Relaxed surfaces of Mg3Sb2 (Fdd2)

Miller indices refer to the conventional cell with roughly a = 9.8 Å, b = 11.3 Å, c = 10.1 Å. A slab's termination, or an adsorbate's site, needn't be the most stable one. Unless it was free, the lattice is the bulk crystal's, which may come from another functional.

A (010) slab (18 Mg and 12 Sb atoms), relaxed in r2SCAN:
30
Lattice="7.0883 0 0 -0.214 7.0851 0 0 0 31.1045" pbc="T T F"
Sb 2.585 0.902 7.821
Sb 5.998 4.592 8.492
Mg 1.208 3.116 8.611
Mg 4.229 2.608 9.373
Mg 4.017 6.365 9.437
Mg 0.553 6.678 9.529
Sb 2.367 4.489 11.002
Sb 5.839 0.968 11.344
Mg 6.636 3.885 11.28
Mg 3.891 2.734 12.628
Mg 3.709 6.318 12.771
Sb 5.729 4.582 13.922
Mg 6.848 0.202 14.025
Sb 2.46 1.078 14.415
Mg 0.622 3.103 15.293
Mg 4.166 3.103 15.811
Sb 6.004 1.078 16.689
Mg 3.303 0.202 17.08
Sb 2.185 4.582 17.182
Mg 0.165 6.318 18.333
Mg 0.347 2.734 18.476
Sb 2.295 0.968 19.761
Mg 3.091 3.885 19.824
Sb 5.912 4.489 20.102
Mg 4.097 6.678 21.576
Mg 0.684 2.608 21.732
Mg 0.472 6.365 21.667
Mg 4.753 3.116 22.494
Sb 2.454 4.592 22.612
Sb 6.129 0.902 23.284

A (100) slab (18 Mg and 12 Sb atoms), relaxed in r2SCAN:
30
Lattice="7.6572 0 0 -0.8975 7.6044 0 0 0 27.0824" pbc="T T F"
Sb 4.656 0.748 7.124
Sb 0.097 4.653 7.313
Mg 6.164 7.007 7.411
Mg 5.339 3.302 7.838
Mg 1.93 6.582 8.284
Mg 1.448 3.389 9.535
Sb 3.94 4.878 9.736
Mg 5.304 0.215 9.851
Sb 0.688 0.618 9.861
Mg 6.746 5.382 10.032
Mg 7.13 1.858 12.172
Sb 0.599 4.449 12.214
Mg 3.439 3.753 12.278
Mg 1.017 7.262 12.344
Sb 4.435 0.968 12.432
Sb 0.607 0.968 14.651
Mg 4.846 7.262 14.738
Mg -0.39 3.753 14.805
Mg 3.301 1.858 14.91
Sb 4.427 4.449 14.868
Mg 2.917 5.382 17.051
Mg 1.475 0.215 17.232
Sb 4.517 0.618 17.221
Sb 0.111 4.878 17.347
Mg 5.276 3.389 17.547
Mg 5.759 6.582 18.799
Mg 1.51 3.302 19.244
Mg 2.336 7.007 19.671
Sb 3.926 4.653 19.769
Sb 0.828 0.748 19.958

A (011) slab (18 Mg and 12 Sb atoms), relaxed in r2SCAN with the first 10 atoms held:
30
Lattice="7.6572 0 0 0 9.8719 0 0 0 24.081" pbc="T T F"
Mg 3.305 0.211 10.962
Mg 7.133 2.257 10.962
Mg 5.245 4.936 11.223
Mg 1.416 7.404 11.223
Sb 0.417 4.844 11.993
Sb 4.246 7.496 11.993
Sb 0.769 0.092 12.305
Sb 4.597 2.376 12.305
Mg 1.902 2.679 13.119
Mg 5.731 9.661 13.119
Mg 6.439 4.919 7.549
Mg 2.61 7.421 7.549
Sb 3.651 0.012 8.117
Sb 7.48 2.456 8.117
Sb 3.898 5.109 8.416
Sb 0.07 7.231 8.416
Mg 0.913 0.044 8.965
Mg 4.742 2.424 8.965
Mg 1.296 4.597 9.367
Mg 5.124 7.743 9.367
Mg 0.067 5.142 14.775
Mg 3.896 7.198 14.775
Mg 2.182 0.035 15.487
Mg 6.011 2.433 15.487
Sb 1.148 2.598 15.851
Sb 4.977 9.741 15.851
Sb 5.239 5.083 16.135
Sb 1.41 7.257 16.135
Mg 2.599 4.799 16.672
Mg 6.428 7.541 16.672
